Relaxed structures: Fm-3m Al(110) on Ia-3 La2O3(110)

8 cells of Al(110) on 1 of La2O3(110), with [1-12] along [1-1-1]; the film is strained by +0.8% and +0.8% in the plane and −0.4% along its normal. The learned potential PET-MAD placed the film on the substrate, for up to three pairs of terminations. DFT then relaxed up to 6 Å on each side of the interface, with the rest of the substrate held and the rest of the film rigid, and the same atoms of each slab alone.

The interface (Al72La40O60), relaxed in r2SCAN+rVV10:
172
Lattice="9.8162 0 0 -3.2721 9.2548 0 0 0 44.8" pbc="T T F"
La 1.867 5.608 6.846
O 5.573 0.933 6.897
O 5.866 8.563 6.943
O 4.21 5.542 7.029
La 4.71 3.201 7.086
O -0.43 5.976 7.137
La -1.835 7.83 7.054
La 7.859 1.274 7.249
O 2.182 3.456 7.25
O 6.941 3.511 7.344
La 4.751 7.072 8.645
O -0.828 9.176 8.562
O 2.235 6.875 8.727
O -0.577 2.401 8.872
La -1.573 4.601 8.867
La 1.604 9.248 8.918
O 7.155 6.83 8.968
O 7.274 0.117 9.214
La 1.767 2.192 9.18
O 4.268 2.349 9.199
O 7.106 3.474 10.79
O 4.337 5.976 10.78
La -1.453 7.955 10.758
O -0.543 5.659 10.901
La 8.341 1.429 10.956
O 2.224 3.686 11.029
La 1.822 6.041 10.957
O 0.886 0.883 11.107
O 0.866 8.359 11.092
La 4.739 3.617 11.165
O 4.167 9.246 12.637
La 7.994 4.759 12.709
O -2.488 7.166 12.727
O 4.056 2.019 12.848
La 1.636 2.314 12.937
La 4.908 6.941 12.937
O -0.784 2.609 13.027
O 2.488 6.716 13.148
O 5.649 4.636 13.238
La 1.822 9.123 13.166
La 8.367 1.025 14.713
O 2.377 3.726 14.784
O -0.895 5.52 14.798
O 1.041 0.953 14.873
La 4.722 3.207 14.941
La -1.823 7.834 14.941
O 0.551 8.241 15.009
O 5.993 1.169 15.098
O 5.503 7.937 15.084
La 1.45 5.916 15.169
O 5.76 4.558 16.645
O 8.775 2.271 16.734
La 1.45 2.446 16.716
La 4.908 0 16.945
La -1.636 4.627 16.945
O 2.721 7.071 16.855
O 3.823 2.184 17.034
O 0.784 4.697 17.245
La 5.095 6.809 17.173
O -2.231 6.984 17.155
La 5.095 3.339 18.72
O 1.041 1.318 18.806
O 0.551 8.085 18.791
O 5.993 1.014 18.881
La 8.367 1.421 18.948
La 1.822 6.048 18.948
O 5.503 8.302 19.016
O 7.439 3.735 19.091
O 4.167 5.529 19.106
La -1.823 8.23 19.177
La 4.719 0.142 20.711
O 0.896 4.64 20.661
O 4.087 2.556 20.762
La 1.656 2.336 20.901
O 7.333 6.668 20.879
La 4.903 6.933 20.935
La -1.445 4.498 21.149
O 2.48 7.251 21.075
O 9.053 2.072 21.173
O 2.384 0.031 21.316
O 5.634 0.895 22.806
O 4.287 5.562 22.826
La 1.806 5.655 22.771
O 5.656 8.286 22.835
La 4.748 3.236 23.016
O 2.22 3.342 23.029
O 7.145 3.574 22.983
La -1.827 7.85 23.002
O -0.569 5.83 23.084
La 7.957 1.219 23.185
La 4.79 6.944 24.691
La 1.54 9.12 24.778
La 1.639 2.182 24.917
La -1.628 4.614 24.858
O 2.304 6.813 24.9
O 4.091 2.166 25.049
O -0.787 2.26 25.023
O 7.158 6.784 25.041
O -0.929 9.145 24.966
O 3.936 9.168 25.12
Al 2.245 6.644 26.731
Al -0.962 9.018 26.822
Al 8.916 2.183 26.869
Al 4.129 2.251 26.866
Al 5.629 4.512 26.922
Al 7.21 6.845 26.874
Al 4.003 9.205 26.916
Al 0.753 4.444 27.019
Al -0.122 6.798 28.107
Al 4.737 6.841 28.112
Al 1.53 9.089 28.083
Al 6.452 9.134 28.124
Al 1.617 2.115 28.163
Al 6.488 2.202 28.177
Al 3.197 4.485 28.155
Al 8.081 4.51 28.182
Al 4.02 2.161 29.684
Al 8.928 2.172 29.699
Al 0.739 4.484 29.695
Al 5.629 4.505 29.663
Al 2.338 6.798 29.657
Al 7.247 6.823 29.685
Al -0.899 9.101 29.675
Al 3.985 9.115 29.685
Al 1.553 2.173 31.035
Al 6.451 2.189 31.027
Al 3.183 4.489 31.015
Al 8.086 4.495 31.023
Al -0.091 6.789 31.018
Al 4.809 6.798 31.024
Al 1.543 9.107 31.032
Al 6.454 9.116 31.033
Al 3.998 2.172 32.464
Al 8.906 2.172 32.464
Al 0.725 4.485 32.464
Al 5.634 4.485 32.464
Al 2.362 6.799 32.464
Al 7.27 6.799 32.464
Al -0.91 9.113 32.464
Al 3.998 9.113 32.464
Al 1.543 2.171 33.894
Al 6.451 2.171 33.894
Al 3.179 4.485 33.894
Al 8.087 4.485 33.894
Al -0.093 6.798 33.894
Al 4.815 6.798 33.894
Al 1.543 9.112 33.894
Al 6.451 9.112 33.894
Al 3.998 2.171 35.255
Al 8.907 2.171 35.255
Al 0.726 4.484 35.255
Al 5.635 4.484 35.255
Al 2.362 6.798 35.255
Al 7.271 6.798 35.255
Al -0.91 9.112 35.255
Al 3.998 9.112 35.255
Al 1.539 2.163 36.721
Al 6.447 2.163 36.721
Al 3.175 4.477 36.721
Al 8.083 4.477 36.721
Al -0.097 6.791 36.721
Al 4.811 6.791 36.721
Al 1.539 9.105 36.721
Al 6.447 9.105 36.721
Al 3.993 2.163 38.018
Al 8.901 2.163 38.018
Al 0.721 4.477 38.018
Al 5.629 4.477 38.018
Al 2.357 6.791 38.018
Al 7.265 6.791 38.018
Al -0.915 9.105 38.018
Al 3.993 9.105 38.018

The strained slab of Fm-3m Al(110) alone (Al72), relaxed in r2SCAN+rVV10:
72
Lattice="9.8162 0 0 -3.2721 9.2548 0 0 0 25.6" pbc="T T F"
Al 4.002 2.175 7.104
Al 8.91 2.175 7.104
Al 0.729 4.488 7.104
Al 5.638 4.488 7.104
Al 2.365 6.802 7.104
Al 7.274 6.802 7.104
Al -0.907 9.116 7.104
Al 4.001 9.116 7.104
Al 1.547 2.174 8.427
Al 6.455 2.174 8.427
Al 3.183 4.488 8.427
Al 8.091 4.488 8.427
Al -0.089 6.802 8.427
Al 4.819 6.802 8.427
Al 1.547 9.116 8.427
Al 6.455 9.116 8.427
Al 4.002 2.175 9.92
Al 8.91 2.175 9.92
Al 0.73 4.489 9.92
Al 5.638 4.489 9.92
Al 2.366 6.803 9.92
Al 7.274 6.803 9.92
Al -0.906 9.116 9.92
Al 4.002 9.116 9.92
Al 1.548 2.175 11.317
Al 6.456 2.175 11.317
Al 3.184 4.489 11.317
Al 8.092 4.489 11.317
Al -0.088 6.803 11.317
Al 4.82 6.803 11.317
Al 1.548 9.116 11.317
Al 6.456 9.116 11.317
Al 4.003 2.176 12.794
Al 8.911 2.176 12.794
Al 0.731 4.49 12.794
Al 5.639 4.49 12.794
Al 2.367 6.804 12.794
Al 7.275 6.804 12.794
Al -0.905 9.117 12.794
Al 4.003 9.117 12.794
Al 1.549 2.175 14.224
Al 6.457 2.175 14.224
Al 3.185 4.489 14.224
Al 8.093 4.489 14.224
Al -0.088 6.803 14.224
Al 4.821 6.803 14.224
Al 1.549 9.117 14.224
Al 6.457 9.117 14.224
Al 4.004 2.175 15.585
Al 8.912 2.175 15.585
Al 0.732 4.489 15.585
Al 5.64 4.489 15.585
Al 2.368 6.803 15.585
Al 7.276 6.803 15.585
Al -0.904 9.116 15.585
Al 4.004 9.116 15.585
Al 1.545 2.168 17.051
Al 6.453 2.168 17.051
Al 3.181 4.482 17.051
Al 8.089 4.482 17.051
Al -0.091 6.796 17.051
Al 4.817 6.796 17.051
Al 1.545 9.109 17.051
Al 6.453 9.109 17.051
Al 3.998 2.168 18.349
Al 8.907 2.168 18.349
Al 0.726 4.482 18.349
Al 5.635 4.482 18.349
Al 2.362 6.795 18.349
Al 7.271 6.795 18.349
Al -0.91 9.109 18.349
Al 3.998 9.109 18.349

The interface (Al72La40O60), relaxed in r2SCAN+rVV10:
172
Lattice="9.8162 0 0 -3.2721 9.2548 0 0 0 44.8" pbc="T T F"
O 0.89 4.561 6.818
La 4.711 0.272 6.875
O 4.1 2.507 6.887
O 7.115 6.402 7.019
La 1.665 2.4 7.106
La 4.948 6.988 7.08
O 2.652 7.501 7.098
La -1.365 4.477 7.265
O 2.568 0.045 7.43
O -0.659 2.122 7.356
La 1.816 5.771 8.595
O 5.627 0.937 8.848
O 4.325 5.663 8.802
O 5.628 8.332 8.762
La -1.796 7.83 8.885
La 4.753 3.272 8.982
O 2.262 3.368 9.126
O 7.13 3.611 9.077
O -0.551 5.779 9.079
La 8.031 1.32 9.193
O 2.236 6.903 10.742
O -0.788 9.168 10.677
La 4.723 7.082 10.774
O -0.532 2.456 10.899
La 4.898 0.006 10.979
La -1.616 4.638 10.979
O 7.094 6.813 11.03
La 1.826 2.185 11.19
O 4.312 2.358 11.189
O 7.343 0.053 11.272
La -1.45 7.966 12.731
O 7.095 3.458 12.802
O 4.314 5.945 12.816
O -0.551 5.642 12.891
La 8.367 1.421 12.959
O 2.231 3.675 13.027
La 1.822 6.048 12.959
O 0.895 0.901 13.117
O 0.895 8.362 13.102
La 4.722 3.602 13.188
La 7.994 4.759 14.734
O 4.167 9.246 14.663
O -2.488 7.166 14.752
O 4.056 2.019 14.873
La 1.636 2.314 14.963
La 4.908 6.941 14.963
O -0.784 2.609 15.052
O 2.488 6.716 15.174
La 1.822 9.123 15.191
O 5.649 4.636 15.263
La 8.367 1.025 16.738
O 2.377 3.726 16.809
O -0.895 5.52 16.824
O 1.041 0.953 16.899
La 4.722 3.207 16.966
La -1.823 7.834 16.966
O 0.551 8.241 17.034
O 5.993 1.169 17.124
O 5.503 7.937 17.109
La 1.45 5.916 17.195
La 1.45 2.446 18.742
O 5.76 4.558 18.67
O 8.775 2.271 18.76
O 2.721 7.071 18.881
La 4.908 0 18.97
La -1.636 4.627 18.97
O 3.823 2.184 19.06
La 5.095 6.809 19.199
O -2.231 6.984 19.181
O 0.784 4.697 19.27
La 5.097 3.341 20.747
O 1.038 1.338 20.838
O 0.573 8.093 20.837
O 5.981 1.015 20.908
La 8.357 1.403 20.946
La 1.83 6.049 20.974
O 7.447 3.734 21.103
O 4.167 5.53 21.15
O 5.514 8.282 21.059
La -1.816 8.254 21.167
O 4.027 2.494 22.735
O 0.868 4.684 22.74
La 4.744 0.123 22.786
O 7.361 6.704 22.897
La 1.623 2.32 23.044
La 4.917 6.908 23.035
O 2.524 7.253 23.038
O 9.049 2.121 23.122
O 2.391 0.029 23.221
La -1.484 4.499 23.222
La 1.734 5.786 24.732
La 4.778 3.314 24.815
La 8.039 1.118 24.925
La -1.728 7.919 24.87
O 5.665 0.995 24.968
O 4.177 5.63 25.038
O 5.686 8.14 25.036
O 2.322 3.451 25.081
O 7.186 3.473 25.064
O -0.687 5.757 25.135
Al 5.514 0.919 26.807
Al 2.271 3.297 26.874
Al 7.293 3.476 26.895
Al -0.805 5.638 26.939
Al 4.152 5.725 26.873
Al 5.633 8.019 26.886
Al 0.719 1.065 27.02
Al 0.74 7.985 27.053
Al 4.814 3.341 28.125
Al 3.184 1.067 28.188
Al 8.014 1.091 28.167
Al -0.108 3.366 28.215
Al 1.648 5.64 28.178
Al 6.509 5.718 28.176
Al -1.728 7.976 28.225
Al 3.227 7.985 28.156
Al 0.734 1.067 29.723
Al 5.637 1.067 29.704
Al 2.39 3.367 29.716
Al 7.268 3.384 29.712
Al -0.864 5.688 29.737
Al 4.052 5.677 29.706
Al 0.768 8.002 29.729
Al 5.65 8.012 29.727
Al 3.2 1.057 31.056
Al 8.106 1.063 31.063
Al -0.065 3.367 31.065
Al 4.841 3.376 31.066
Al 1.581 5.691 31.063
Al 6.48 5.692 31.073
Al -1.698 8.011 31.069
Al 3.202 8.009 31.056
Al 0.754 1.065 32.499
Al 5.662 1.065 32.499
Al 2.39 3.378 32.499
Al 7.299 3.378 32.499
Al -0.882 5.692 32.499
Al 4.026 5.692 32.499
Al 0.754 8.006 32.499
Al 5.662 8.006 32.499
Al 3.208 1.064 33.928
Al 8.116 1.064 33.928
Al -0.064 3.377 33.928
Al 4.844 3.377 33.928
Al 1.572 5.691 33.928
Al 6.48 5.691 33.928
Al -1.7 8.005 33.928
Al 3.208 8.005 33.928
Al 0.755 1.063 35.289
Al 5.663 1.063 35.289
Al 2.391 3.377 35.289
Al 7.299 3.377 35.289
Al -0.881 5.691 35.289
Al 4.027 5.691 35.289
Al 0.755 8.005 35.289
Al 5.663 8.005 35.289
Al 3.204 1.056 36.755
Al 8.112 1.056 36.755
Al -0.068 3.37 36.755
Al 4.84 3.37 36.755
Al 1.568 5.684 36.755
Al 6.476 5.684 36.755
Al -1.704 7.997 36.755
Al 3.204 7.997 36.755
Al 0.75 1.056 38.053
Al 5.658 1.056 38.053
Al 2.386 3.37 38.053
Al 7.294 3.37 38.053
Al -0.886 5.684 38.053
Al 4.022 5.684 38.053
Al 0.75 7.997 38.053
Al 5.658 7.997 38.053
